Relaxed structures from a DFT study of the reaction O-SiMe2(NMe2)* + O → O-SiMe(NMe2)(CH2)* + OH (hydrogen abstraction by a radical; following O-H* + SiMe2(NMe2)2 → O-SiMe2(NMe2)* + HNMe2; the grafted Si is bonded to one O of the surface) on α-cristobalite SiO2(101) with 4.9 single silanols per nm²

They can include metastable forms and reference structures, such as a clean host or a free molecule. Learned potentials proposed many of the starting structures, and made any amorphous part.

A slab (C4H26NO64Si33, net moment 1 μB), relaxed in r2SCAN+rVV10 with the first 40 atoms held:
128
Lattice="12.8567 0 0 -2.0524 12.6918 0 0 0 27.5" pbc="T T F"
H 7.08 2.814 6
H 3.353 5.987 6
H -0.375 9.16 6
H 8.755 12.333 6
H 1.73 0.184 6.474
H 10.859 3.357 6.474
H 7.132 6.53 6.474
H 3.405 9.703 6.474
O 5.86 1.102 7.332
O 2.133 4.275 7.332
O 11.262 7.448 7.332
O 7.535 10.621 7.332
Si 6.589 2.542 7.355
Si 2.862 5.715 7.355
Si -0.866 8.888 7.355
Si 8.264 12.061 7.355
Si 2.254 0.295 7.843
O 9.267 0.518 7.773
Si 11.383 3.467 7.843
O 5.539 3.691 7.773
Si 7.656 6.64 7.843
O 1.812 6.864 7.773
Si 3.929 9.813 7.843
O 10.941 10.037 7.773
O 0 2.816 7.898
O 9.129 5.989 7.898
O 5.402 9.162 7.898
O 1.675 12.335 7.898
Si 5.232 0.017 8.345
O 2.383 1.84 8.29
Si 1.505 3.19 8.345
O 11.512 5.013 8.29
Si 10.634 6.363 8.345
O 7.785 8.186 8.29
Si 6.907 9.536 8.345
O 4.058 11.358 8.29
O 7.806 2.577 8.414
O 4.078 5.75 8.414
O 0.351 8.923 8.414
O 9.481 12.096 8.414
Si 9.108 1.722 8.848
Si 10.777 11.238 8.85
O 10.408 2.678 8.862
Si 5.377 4.89 8.854
O 6.679 5.847 8.864
Si 1.649 8.067 8.857
O 2.955 9.018 8.864
O -0.773 12.189 8.865
O 5.274 0.642 9.829
O 1.534 3.832 9.824
O 10.672 7.009 9.819
O 6.904 10.151 9.84
O 8.935 1.154 10.349
O 5.186 4.297 10.346
O 10.539 10.674 10.344
O 1.445 7.526 10.368
O 0.098 2.147 11.231
O 9.166 5.363 11.202
Si 9.979 6.763 11.248
O 1.764 11.661 11.236
Si 4.602 0.386 11.268
Si 0.871 3.571 11.265
O 5.459 8.536 11.334
Si 6.261 9.943 11.306
O 3.568 1.591 11.573
O -0.155 4.77 11.604
O 8.976 7.981 11.574
O 5.28 11.179 11.645
Si 9.413 1.397 11.876
Si 5.654 4.505 11.884
Si 1.909 7.704 11.911
Si 11.052 10.86 11.867
O -0.332 10.228 12.019
O 10.874 0.768 12.143
O 7.135 3.914 12.134
O 3.376 7.079 12.131
O 9.545 2.968 12.23
O 5.752 6.073 12.245
O -1.669 12.42 12.272
O 5.745 0.42 12.41
Si 12.427 1.119 12.375
O 2.031 3.582 12.393
Si 8.676 4.322 12.35
O 11.128 6.749 12.387
Si 4.92 7.447 12.414
O 2.019 9.258 12.356
O 7.442 9.951 12.414
Si 1.188 10.643 12.363
Si 3.347 2.699 12.733
Si -0.405 5.892 12.746
Si 8.759 9.075 12.749
O 8.342 0.662 12.829
O 4.615 3.699 12.833
O 0.856 6.899 12.843
O 10.028 10.074 12.843
Si 5.054 12.313 12.782
O -0.194 1.813 13.834
O 8.905 5.024 13.808
O 1.301 11.421 13.791
O 5.072 8.022 13.923
H 3.223 0.979 14.147
O 3.017 1.925 14.132
H 9.811 4.98 14.145
H 0.716 1.782 14.162
O -0.758 5.163 14.16
H 8.719 7.387 14.219
O 8.458 8.314 14.156
O 4.9 11.623 14.214
H -0.412 4.273 14.294
H 5.966 8.167 14.253
H 1.857 11.009 14.489
H 6.699 10.136 15.098
H 3.23 9.276 15.282
H 5.083 0.907 15.595
C 3.076 10.213 15.813
Si 4.353 11.534 15.753
C 6.705 10.135 16.186
C 5.751 0.473 16.343
H 6.563 1.184 16.507
H 6.528 9.111 16.544
H 7.71 10.427 16.511
H 2.339 10.15 16.609
N 5.723 11.074 16.691
H 5.181 0.385 17.271
C 5.733 11.192 18.134
H 6.715 11.539 18.477
H 4.987 11.913 18.467
H 5.529 10.233 18.629

A slab (C4H26NO64Si33, net moment 1 μB), relaxed in r2SCAN+rVV10 with the first 40 atoms held:
128
Lattice="12.8567 0 0 -2.0524 12.6918 0 0 0 27.5" pbc="T T F"
H 7.08 2.814 6
H 3.353 5.987 6
H -0.375 9.16 6
H 8.755 12.333 6
H 1.73 0.184 6.474
H 10.859 3.357 6.474
H 7.132 6.53 6.474
H 3.405 9.703 6.474
O 5.86 1.102 7.332
O 2.133 4.275 7.332
O 11.262 7.448 7.332
O 7.535 10.621 7.332
Si 6.589 2.542 7.355
Si 2.862 5.715 7.355
Si -0.866 8.888 7.355
Si 8.264 12.061 7.355
Si 2.254 0.295 7.843
O 9.267 0.518 7.773
Si 11.383 3.467 7.843
O 5.539 3.691 7.773
Si 7.656 6.64 7.843
O 1.812 6.864 7.773
Si 3.929 9.813 7.843
O 10.941 10.037 7.773
O 0 2.816 7.898
O 9.129 5.989 7.898
O 5.402 9.162 7.898
O 1.675 12.335 7.898
Si 5.232 0.017 8.345
O 2.383 1.84 8.29
Si 1.505 3.19 8.345
O 11.512 5.013 8.29
Si 10.634 6.363 8.345
O 7.785 8.186 8.29
Si 6.907 9.536 8.345
O 4.058 11.358 8.29
O 7.806 2.577 8.414
O 4.078 5.75 8.414
O 0.351 8.923 8.414
O 9.481 12.096 8.414
Si 9.107 1.721 8.848
Si 10.776 11.238 8.85
O 10.407 2.678 8.863
Si 5.377 4.888 8.854
O 6.678 5.846 8.865
Si 1.651 8.069 8.862
O 2.957 9.018 8.862
O -0.775 12.189 8.865
O 5.285 0.652 9.822
O 1.532 3.826 9.827
O 10.659 7.005 9.824
O 6.907 10.161 9.832
O 8.929 1.149 10.347
O 5.182 4.284 10.341
O 10.531 10.673 10.342
O 1.465 7.551 10.385
Si 4.593 0.378 11.248
O 0.065 2.164 11.234
O 9.161 5.364 11.222
O 1.769 11.648 11.191
Si 0.865 3.573 11.268
Si 9.974 6.764 11.258
O 5.477 8.524 11.314
Si 6.259 9.942 11.292
O 3.554 1.581 11.544
O -0.139 4.791 11.607
O 8.972 7.981 11.596
O 5.258 11.164 11.625
Si 9.398 1.387 11.877
Si 5.64 4.49 11.882
Si 1.912 7.748 11.935
Si 11.048 10.867 11.863
O -0.337 10.241 12.012
O 7.124 3.908 12.141
O 10.858 0.761 12.152
O 9.527 2.957 12.235
O 5.729 6.058 12.235
O 3.38 7.13 12.185
O -1.679 12.43 12.257
O 5.729 0.412 12.401
Si 12.41 1.122 12.374
O 2.022 3.558 12.401
Si 8.665 4.315 12.361
O 11.127 6.754 12.393
Si 4.94 7.455 12.416
O 2.007 9.298 12.392
O 7.441 9.976 12.395
Si 1.175 10.689 12.369
Si 3.339 2.67 12.724
Si -0.396 5.91 12.75
O 8.324 0.643 12.825
O 4.604 3.676 12.829
Si 8.747 9.097 12.75
O 10.027 10.083 12.846
Si 5.035 12.294 12.761
O 0.854 6.929 12.853
O 1.246 11.53 13.746
O -0.207 1.808 13.837
O 8.893 5 13.826
O 5.177 8.035 13.912
H 3.15 0.895 14.045
O 3.038 1.86 14.11
H 0.702 1.768 14.163
H 9.803 4.971 14.152
O -0.74 5.176 14.165
H 6.09 8.206 14.175
O 8.402 8.365 14.165
O 4.868 11.583 14.192
H -0.396 4.285 14.291
H 8.713 7.46 14.281
H 1.918 11.34 14.498
H 3.548 9.263 15.047
H 5.306 1.4 15.386
H 1.845 9.2 15.528
H 7.041 1.539 15.673
Si 4.332 11.882 15.711
C 2.83 9.597 15.795
N 2.773 11.067 15.831
C 6.136 1.006 15.978
H 6.343 10.481 16.529
H 0.849 11.114 16.665
H 3.117 9.18 16.767
H 1.759 12.618 16.841
C 5.557 11.152 16.862
C 1.84 11.531 16.862
H 5.951 1.25 17.026
H 2.145 11.217 17.869
H 5.558 11.347 17.93

A slab (C4H26NO64Si33, net moment 1 μB), relaxed in r2SCAN+rVV10 with the first 40 atoms held:
128
Lattice="12.8567 0 0 -2.0524 12.6918 0 0 0 27.5" pbc="T T F"
H 7.08 2.814 6
H 3.353 5.987 6
H -0.375 9.16 6
H 8.755 12.333 6
H 1.73 0.184 6.474
H 10.859 3.357 6.474
H 7.132 6.53 6.474
H 3.405 9.703 6.474
O 5.86 1.102 7.332
O 2.133 4.275 7.332
O 11.262 7.448 7.332
O 7.535 10.621 7.332
Si 6.589 2.542 7.355
Si 2.862 5.715 7.355
Si -0.866 8.888 7.355
Si 8.264 12.061 7.355
Si 2.254 0.295 7.843
O 9.267 0.518 7.773
Si 11.383 3.467 7.843
O 5.539 3.691 7.773
Si 7.656 6.64 7.843
O 1.812 6.864 7.773
Si 3.929 9.813 7.843
O 10.941 10.037 7.773
O 0 2.816 7.898
O 9.129 5.989 7.898
O 5.402 9.162 7.898
O 1.675 12.335 7.898
Si 5.232 0.017 8.345
O 2.383 1.84 8.29
Si 1.505 3.19 8.345
O 11.512 5.013 8.29
Si 10.634 6.363 8.345
O 7.785 8.186 8.29
Si 6.907 9.536 8.345
O 4.058 11.358 8.29
O 7.806 2.577 8.414
O 4.078 5.75 8.414
O 0.351 8.923 8.414
O 9.481 12.096 8.414
Si 9.107 1.721 8.848
O 10.407 2.678 8.863
Si 5.376 4.888 8.854
O 6.678 5.846 8.865
Si 1.651 8.069 8.862
O 2.957 9.018 8.862
Si 10.776 11.238 8.85
O -0.775 12.189 8.865
O 5.28 0.653 9.822
O 1.532 3.83 9.824
O 10.662 7.004 9.823
O 6.902 10.163 9.833
O 8.933 1.149 10.348
O 5.182 4.283 10.341
O 10.529 10.671 10.341
O 1.468 7.548 10.385
O 0.078 2.16 11.235
O 9.164 5.361 11.219
O 1.776 11.645 11.195
Si 4.594 0.378 11.25
Si 0.868 3.575 11.266
Si 9.977 6.762 11.257
O 5.483 8.518 11.315
Si 6.262 9.939 11.295
O 3.553 1.578 11.554
O -0.142 4.787 11.607
O 8.973 7.978 11.592
O 5.258 11.154 11.644
Si 9.406 1.386 11.877
Si 5.644 4.486 11.881
Si 1.916 7.744 11.935
Si 11.052 10.861 11.86
O -0.332 10.234 12.001
O 7.128 3.903 12.138
O 10.867 0.764 12.152
O 9.532 2.956 12.236
O 5.733 6.053 12.236
O 3.384 7.127 12.187
O -1.675 12.424 12.255
O 5.738 0.419 12.396
Si 12.421 1.119 12.374
O 2.029 3.572 12.394
Si 8.669 4.313 12.358
O 11.129 6.752 12.393
Si 4.945 7.45 12.416
O 2.011 9.293 12.393
O 7.448 9.974 12.394
Si 1.177 10.684 12.37
Si 3.337 2.674 12.727
Si -0.395 5.907 12.749
Si 8.753 9.092 12.749
O 8.334 0.639 12.823
O 4.613 3.669 12.83
O 10.033 10.075 12.845
Si 5.039 12.298 12.766
O 0.857 6.923 12.851
O 1.243 11.518 13.748
O -0.19 1.803 13.837
O 8.893 5.002 13.822
O 5.189 8.03 13.912
H 3.183 0.927 14.092
O 3.011 1.883 14.116
H 0.724 1.769 14.154
H 9.801 4.969 14.154
O -0.739 5.174 14.165
H 6.105 8.2 14.168
O 8.406 8.355 14.161
O 4.86 11.612 14.211
H -0.392 4.284 14.293
H 8.712 7.447 14.269
H 1.904 11.314 14.512
H 5.937 1.722 14.964
H 3.623 9.287 15.067
H 1.933 9.137 15.569
Si 4.264 11.96 15.696
C 5.948 1.062 15.827
C 2.896 9.595 15.818
N 2.755 11.059 15.827
H 0.838 11.02 16.681
H 5.782 1.571 16.771
H 3.213 9.212 16.796
H 5.717 10.32 16.814
H 1.674 12.574 16.813
C 1.808 11.492 16.858
H 6.427 11.934 16.868
C 5.491 11.379 16.957
H 2.139 11.218 17.868
H 5.117 11.512 17.974

A slab (C4H26NO64Si33, net moment 1 μB), relaxed in r2SCAN+rVV10 with the first 40 atoms held:
128
Lattice="12.8567 0 0 -2.0524 12.6918 0 0 0 27.5" pbc="T T F"
H 7.08 2.814 6
H 3.353 5.987 6
H -0.375 9.16 6
H 8.755 12.333 6
H 1.73 0.184 6.474
H 10.859 3.357 6.474
H 7.132 6.53 6.474
H 3.405 9.703 6.474
O 5.86 1.102 7.332
O 2.133 4.275 7.332
O 11.262 7.448 7.332
O 7.535 10.621 7.332
Si 6.589 2.542 7.355
Si 2.862 5.715 7.355
Si -0.866 8.888 7.355
Si 8.264 12.061 7.355
Si 2.254 0.295 7.843
O 9.267 0.518 7.773
Si 11.383 3.467 7.843
O 5.539 3.691 7.773
Si 7.656 6.64 7.843
O 1.812 6.864 7.773
Si 3.929 9.813 7.843
O 10.941 10.037 7.773
O 0 2.816 7.898
O 9.129 5.989 7.898
O 5.402 9.162 7.898
O 1.675 12.335 7.898
Si 5.232 0.017 8.345
O 2.383 1.84 8.29
Si 1.505 3.19 8.345
O 11.512 5.013 8.29
Si 10.634 6.363 8.345
O 7.785 8.186 8.29
Si 6.907 9.536 8.345
O 4.058 11.358 8.29
O 7.806 2.577 8.414
O 4.078 5.75 8.414
O 0.351 8.923 8.414
O 9.481 12.096 8.414
Si 9.107 1.721 8.848
Si 10.775 11.238 8.85
O 10.407 2.678 8.863
Si 5.376 4.888 8.853
O 6.678 5.846 8.865
Si 1.652 8.069 8.862
O 2.957 9.018 8.862
O -0.775 12.189 8.865
O 5.28 0.654 9.822
O 1.532 3.829 9.825
O 10.663 7.005 9.823
O 6.902 10.164 9.832
O 8.933 1.149 10.348
O 5.183 4.281 10.34
O 10.527 10.67 10.34
O 1.471 7.547 10.385
Si 4.592 0.381 11.25
O 0.075 2.162 11.237
O 9.164 5.362 11.218
O 1.77 11.65 11.193
Si 0.868 3.576 11.268
Si 9.977 6.763 11.256
O 5.479 8.522 11.311
Si 6.26 9.941 11.294
O 3.554 1.583 11.554
O -0.141 4.79 11.607
O 8.973 7.979 11.591
O 5.258 11.157 11.644
Si 9.405 1.387 11.878
Si 5.644 4.488 11.879
Si 1.917 7.747 11.935
Si 11.05 10.861 11.859
O -0.335 10.233 11.999
O 7.127 3.904 12.139
O 10.865 0.764 12.154
O 9.532 2.957 12.235
O 5.734 6.056 12.229
O 3.385 7.131 12.193
O -1.676 12.424 12.252
O 5.735 0.418 12.395
Si 12.419 1.119 12.375
O 2.028 3.572 12.397
Si 8.669 4.315 12.358
O 11.128 6.754 12.393
Si 4.947 7.452 12.415
O 2.011 9.297 12.387
O 7.446 9.973 12.393
Si 1.174 10.687 12.366
Si 3.338 2.677 12.729
Si -0.394 5.911 12.749
Si 8.751 9.093 12.748
O 8.33 0.643 12.824
O 4.611 3.675 12.831
O 10.031 10.076 12.845
Si 5.036 12.3 12.767
O 0.857 6.928 12.851
O 1.24 11.519 13.746
O -0.191 1.799 13.84
O 8.894 5.003 13.822
O 5.201 8.03 13.91
H 3.191 0.93 14.094
O 3.014 1.885 14.118
H 0.723 1.766 14.155
H 9.802 4.97 14.153
O -0.738 5.179 14.166
H 6.119 8.193 14.163
O 8.402 8.354 14.159
O 4.86 11.615 14.212
H -0.386 4.291 14.298
H 8.714 7.448 14.27
H 1.899 11.307 14.509
H 6.115 1.744 15.026
H 3.637 9.28 15.053
H 1.942 9.114 15.531
Si 4.254 11.947 15.696
C 5.924 1.045 15.835
C 2.899 9.574 15.797
N 2.749 11.037 15.822
H 5.546 1.516 16.737
H 0.835 10.963 16.678
H 3.206 9.182 16.774
H 5.702 10.296 16.798
H 1.641 12.53 16.814
C 1.796 11.451 16.856
H 6.42 11.906 16.863
C 5.482 11.355 16.952
H 2.133 11.179 17.864
H 5.112 11.482 17.972
